Relaxed structures from a DFT study of AlCp adsorbed on Al/Sc-terminated Al3Sc(111)

They can include metastable forms and reference structures, such as a clean host or a free molecule. Learned potentials proposed many of the starting structures, and made any amorphous part.

A slab (Al49C5H5Sc16), relaxed in rev-vdW-DF2 with the first 32 atoms held:
75
Lattice="11.5808 0 0 -5.7904 10.0292 0 0 0 25" pbc="T T F"
Sc 0 0 6
Al 2.895 0 6
Sc 5.79 0 6
Al 8.686 0 6
Al -1.448 2.507 6
Al 1.448 2.507 6
Al 4.343 2.507 6
Al 7.238 2.507 6
Sc -2.895 5.015 6
Al 0 5.015 6
Sc 2.895 5.015 6
Al 5.79 5.015 6
Al -4.343 7.522 6
Al -1.448 7.522 6
Al 1.448 7.522 6
Al 4.343 7.522 6
Al 1.448 0.836 8.364
Al 4.343 0.836 8.364
Al 7.238 0.836 8.364
Al 10.133 0.836 8.364
Sc 0 3.343 8.364
Al 2.895 3.343 8.364
Sc 5.79 3.343 8.364
Al 8.686 3.343 8.364
Al -1.448 5.85 8.364
Al 1.448 5.85 8.364
Al 4.343 5.85 8.364
Al 7.238 5.85 8.364
Sc -2.895 8.358 8.364
Al 0 8.358 8.364
Sc 2.895 8.358 8.364
Al 5.79 8.358 8.364
Sc 2.89 1.674 10.711
Sc 8.685 1.673 10.712
Sc -0.001 6.686 10.712
Sc 5.789 6.687 10.729
Al -0.005 1.704 10.781
Al 5.787 1.71 10.779
Al -1.432 4.17 10.78
Al 1.417 4.167 10.781
Al 4.345 4.167 10.756
Al 7.226 4.165 10.759
Al -2.889 6.704 10.759
Al 2.887 6.709 10.767
Al -4.331 9.197 10.756
Al -1.482 9.178 10.779
Al 1.472 9.18 10.773
Al 4.319 9.189 10.767
Sc 5.789 0.001 13.06
Sc 2.904 5.021 13.082
Sc 8.659 5.03 13.096
Sc 5.789 10.019 13.083
Al 4.348 2.51 13.247
Al 5.776 4.943 13.15
Al 1.453 7.54 13.242
Al 4.31 7.541 13.193
Al -4.288 7.57 13.151
Al -2.895 10.023 13.247
Al 2.882 10.016 13.242
Al -1.439 2.527 13.252
Al 1.433 2.516 13.262
Al 7.231 2.495 13.253
Al -0.012 4.997 13.252
Al -1.441 7.534 13.254
Al 5.893 6.626 15.235
H 6.21 4.319 17.122
H -3.39 6.158 17.117
H -4.523 8.605 17.146
C 6.082 5.398 17.169
H 3.852 5.635 17.168
C 4.839 6.091 17.187
C 7.124 6.366 17.164
C 5.114 7.488 17.194
C 6.527 7.657 17.179
H 4.374 8.285 17.177

A slab (Al49C5H5Sc16), relaxed in rev-vdW-DF2 with the first 32 atoms held:
75
Lattice="11.5808 0 0 -5.7904 10.0292 0 0 0 25" pbc="T T F"
Sc 0 0 6
Al 2.895 0 6
Sc 5.79 0 6
Al 8.686 0 6
Al -1.448 2.507 6
Al 1.448 2.507 6
Al 4.343 2.507 6
Al 7.238 2.507 6
Sc -2.895 5.015 6
Al 0 5.015 6
Sc 2.895 5.015 6
Al 5.79 5.015 6
Al -4.343 7.522 6
Al -1.448 7.522 6
Al 1.448 7.522 6
Al 4.343 7.522 6
Al 1.448 0.836 8.364
Al 4.343 0.836 8.364
Al 7.238 0.836 8.364
Al 10.133 0.836 8.364
Sc 0 3.343 8.364
Al 2.895 3.343 8.364
Sc 5.79 3.343 8.364
Al 8.686 3.343 8.364
Al -1.448 5.85 8.364
Al 1.448 5.85 8.364
Al 4.343 5.85 8.364
Al 7.238 5.85 8.364
Sc -2.895 8.358 8.364
Al 0 8.358 8.364
Sc 2.895 8.358 8.364
Al 5.79 8.358 8.364
Sc 2.895 1.671 10.712
Sc 8.685 1.672 10.729
Sc -0.005 6.689 10.711
Sc 5.79 6.687 10.712
Al 0.006 1.689 10.759
Al 5.783 1.695 10.768
Al -1.436 4.184 10.754
Al 1.413 4.163 10.779
Al 4.367 4.165 10.773
Al 7.213 4.173 10.768
Al -2.901 6.719 10.781
Al 2.892 6.724 10.779
Al -4.328 9.185 10.781
Al -1.479 9.182 10.78
Al 1.449 9.181 10.754
Al 4.331 9.179 10.759
Sc 5.798 0.005 13.082
Sc 11.552 0.016 13.098
Al -1.39 2.56 13.146
Sc 2.895 5.015 13.06
Sc 8.685 5.005 13.082
Al 2.878 9.954 13.145
Al 4.35 2.526 13.242
Al 7.212 2.522 13.203
Al 0.001 5.01 13.247
Al 5.779 4.999 13.242
Al 1.452 7.524 13.247
Al 1.456 2.52 13.253
Al -4.335 7.542 13.252
Al -1.462 7.53 13.262
Al 4.336 7.508 13.253
Al -2.909 10.012 13.252
Al 8.824 1.592 15.233
C 9.509 0.496 17.147
H -0.432 2.024 17.094
H 4.259 9.584 17.083
C 8.094 0.643 17.181
C 10.087 1.795 17.153
C 7.796 2.035 17.209
H 6.803 2.478 17.211
C 9.03 2.747 17.191
H 9.145 3.829 17.177
H 1.577 9.863 17.155

A slab (Al49C5H5Sc16), relaxed in rev-vdW-DF2 with the first 32 atoms held:
75
Lattice="11.5808 0 0 -5.7904 10.0292 0 0 0 25" pbc="T T F"
Sc 0 0 6
Al 2.895 0 6
Sc 5.79 0 6
Al 8.686 0 6
Al -1.448 2.507 6
Al 1.448 2.507 6
Al 4.343 2.507 6
Al 7.238 2.507 6
Sc -2.895 5.015 6
Al 0 5.015 6
Sc 2.895 5.015 6
Al 5.79 5.015 6
Al -4.343 7.522 6
Al -1.448 7.522 6
Al 1.448 7.522 6
Al 4.343 7.522 6
Al 1.448 0.836 8.364
Al 4.343 0.836 8.364
Al 7.238 0.836 8.364
Al 10.133 0.836 8.364
Sc 0 3.343 8.364
Al 2.895 3.343 8.364
Sc 5.79 3.343 8.364
Al 8.686 3.343 8.364
Al -1.448 5.85 8.364
Al 1.448 5.85 8.364
Al 4.343 5.85 8.364
Al 7.238 5.85 8.364
Sc -2.895 8.358 8.364
Al 0 8.358 8.364
Sc 2.895 8.358 8.364
Al 5.79 8.358 8.364
Sc 2.894 1.672 10.729
Sc 8.685 1.671 10.712
Sc 0 6.687 10.712
Sc 5.785 6.689 10.711
Al -0.007 1.696 10.77
Al 5.797 1.689 10.759
Al -1.423 4.165 10.772
Al 1.422 4.173 10.77
Al 4.353 4.185 10.752
Al 7.203 4.163 10.779
Al -2.899 6.724 10.779
Al 2.889 6.72 10.78
Al -4.343 9.182 10.753
Al -1.46 9.179 10.759
Al 1.461 9.186 10.782
Al 4.311 9.182 10.78
Sc 0.006 0.004 13.081
Sc 5.758 0.018 13.101
Al 4.403 2.566 13.137
Sc -2.895 5.014 13.059
Sc 2.895 5.007 13.081
Al -2.916 9.95 13.14
Al -1.438 2.525 13.243
Al 1.428 2.519 13.214
Al -0.011 4.997 13.243
Al 5.792 5.011 13.247
Al -4.338 7.522 13.246
Al 7.248 2.52 13.254
Al -1.454 7.507 13.254
Al 1.454 7.544 13.253
Al 4.327 7.531 13.262
Al 2.88 10.013 13.252
Al 3.076 1.573 15.23
H -0.877 10.017 17.034
C 4.102 0.708 17.116
C 4.241 2.123 17.143
H 5.175 2.676 17.077
H -3.509 9.431 17.123
C 2.715 0.398 17.165
C 1.992 1.624 17.22
H 0.91 1.73 17.241
C 2.938 2.691 17.207
H 2.701 3.753 17.215

A slab (Al49C5H5Sc16), relaxed in rev-vdW-DF2 with the first 32 atoms held:
75
Lattice="11.5808 0 0 -5.7904 10.0292 0 0 0 25" pbc="T T F"
Sc 0 0 6
Al 2.895 0 6
Sc 5.79 0 6
Al 8.686 0 6
Al -1.448 2.507 6
Al 1.448 2.507 6
Al 4.343 2.507 6
Al 7.238 2.507 6
Sc -2.895 5.015 6
Al 0 5.015 6
Sc 2.895 5.015 6
Al 5.79 5.015 6
Al -4.343 7.522 6
Al -1.448 7.522 6
Al 1.448 7.522 6
Al 4.343 7.522 6
Al 1.448 0.836 8.364
Al 4.343 0.836 8.364
Al 7.238 0.836 8.364
Al 10.133 0.836 8.364
Sc 0 3.343 8.364
Al 2.895 3.343 8.364
Sc 5.79 3.343 8.364
Al 8.686 3.343 8.364
Al -1.448 5.85 8.364
Al 1.448 5.85 8.364
Al 4.343 5.85 8.364
Al 7.238 5.85 8.364
Sc -2.895 8.358 8.364
Al 0 8.358 8.364
Sc 2.895 8.358 8.364
Al 5.79 8.358 8.364
Sc 2.895 1.671 10.712
Sc 8.685 1.672 10.729
Sc -0.005 6.689 10.711
Sc 5.79 6.686 10.712
Al 0.007 1.689 10.759
Al 5.784 1.696 10.77
Al -1.437 4.185 10.752
Al 1.413 4.163 10.779
Al 4.367 4.165 10.772
Al 7.213 4.172 10.77
Al -2.901 6.72 10.78
Al 2.892 6.724 10.779
Al -4.329 9.185 10.782
Al -1.48 9.182 10.78
Al 1.448 9.182 10.753
Al 4.331 9.179 10.759
Sc 5.797 0.004 13.081
Sc 11.549 0.018 13.1
Al -1.388 2.566 13.138
Sc 2.896 5.014 13.06
Sc 8.685 5.007 13.081
Al 2.874 9.949 13.139
Al 4.353 2.525 13.242
Al 7.219 2.518 13.215
Al 0.002 5.011 13.247
Al 5.78 4.997 13.243
Al 1.452 7.522 13.246
Al 1.458 2.52 13.254
Al -4.336 7.543 13.253
Al -1.463 7.531 13.262
Al 4.337 7.507 13.254
Al -2.91 10.012 13.253
Al 8.869 1.568 15.231
H 4.692 9.784 17.036
C 9.777 0.579 17.119
C 10.106 1.962 17.141
H -0.474 2.383 17.072
H 2.006 9.561 17.134
C 8.361 0.461 17.17
C 7.811 1.774 17.222
H 6.754 2.026 17.244
C 8.893 2.702 17.204
H 8.804 3.786 17.208

A slab (Al49C5H5Sc16), relaxed in rev-vdW-DF2 with the first 32 atoms held:
75
Lattice="11.5808 0 0 -5.7904 10.0292 0 0 0 25" pbc="T T F"
Sc 0 0 6
Al 2.895 0 6
Sc 5.79 0 6
Al 8.686 0 6
Al -1.448 2.507 6
Al 1.448 2.507 6
Al 4.343 2.507 6
Al 7.238 2.507 6
Sc -2.895 5.015 6
Al 0 5.015 6
Sc 2.895 5.015 6
Al 5.79 5.015 6
Al -4.343 7.522 6
Al -1.448 7.522 6
Al 1.448 7.522 6
Al 4.343 7.522 6
Al 1.448 0.836 8.364
Al 4.343 0.836 8.364
Al 7.238 0.836 8.364
Al 10.133 0.836 8.364
Sc 0 3.343 8.364
Al 2.895 3.343 8.364
Sc 5.79 3.343 8.364
Al 8.686 3.343 8.364
Al -1.448 5.85 8.364
Al 1.448 5.85 8.364
Al 4.343 5.85 8.364
Al 7.238 5.85 8.364
Sc -2.895 8.358 8.364
Al 0 8.358 8.364
Sc 2.895 8.358 8.364
Al 5.79 8.358 8.364
Sc 2.891 1.69 10.695
Sc 8.68 1.674 10.702
Sc -0.001 6.687 10.732
Sc 5.771 6.676 10.687
Al -0.013 1.688 10.795
Al 5.794 1.699 10.766
Al -1.432 4.16 10.772
Al 1.408 4.165 10.771
Al 4.37 4.161 10.767
Al 7.215 4.159 10.766
Al -2.9 6.717 10.768
Al 2.888 6.727 10.772
Al -4.34 9.193 10.774
Al -1.48 9.18 10.777
Al 1.473 9.19 10.772
Al 4.323 9.194 10.804
Al 2.92 0.208 13.078
Sc -2.893 5.029 13.093
Sc 2.895 5.02 13.057
Al 7.09 7.407 13.052
Sc 0 10.026 13.093
Al -1.441 2.512 13.233
Al 7.243 2.51 13.245
Al 1.417 2.567 13.196
Al 4.395 2.559 13.235
Al 0.004 4.941 13.237
Al 5.772 4.959 13.234
Al 4.291 7.522 13.218
Al 1.521 7.561 13.233
Al -1.267 7.423 13.25
Sc -5.73 10.002 13.254
Al 2.904 10.025 13.252
Al -3.032 8.457 14.874
H 10.914 0.559 15.843
C 0.327 0.192 16.121
H 5.79 8.028 16.25
C -5.129 8.887 16.343
H 1.495 2.096 16.383
C 1.457 1.01 16.462
C -3.74 8.833 16.783
C 2.488 0.193 16.885
H 3.478 0.513 17.207
H -3.359 8.032 17.424
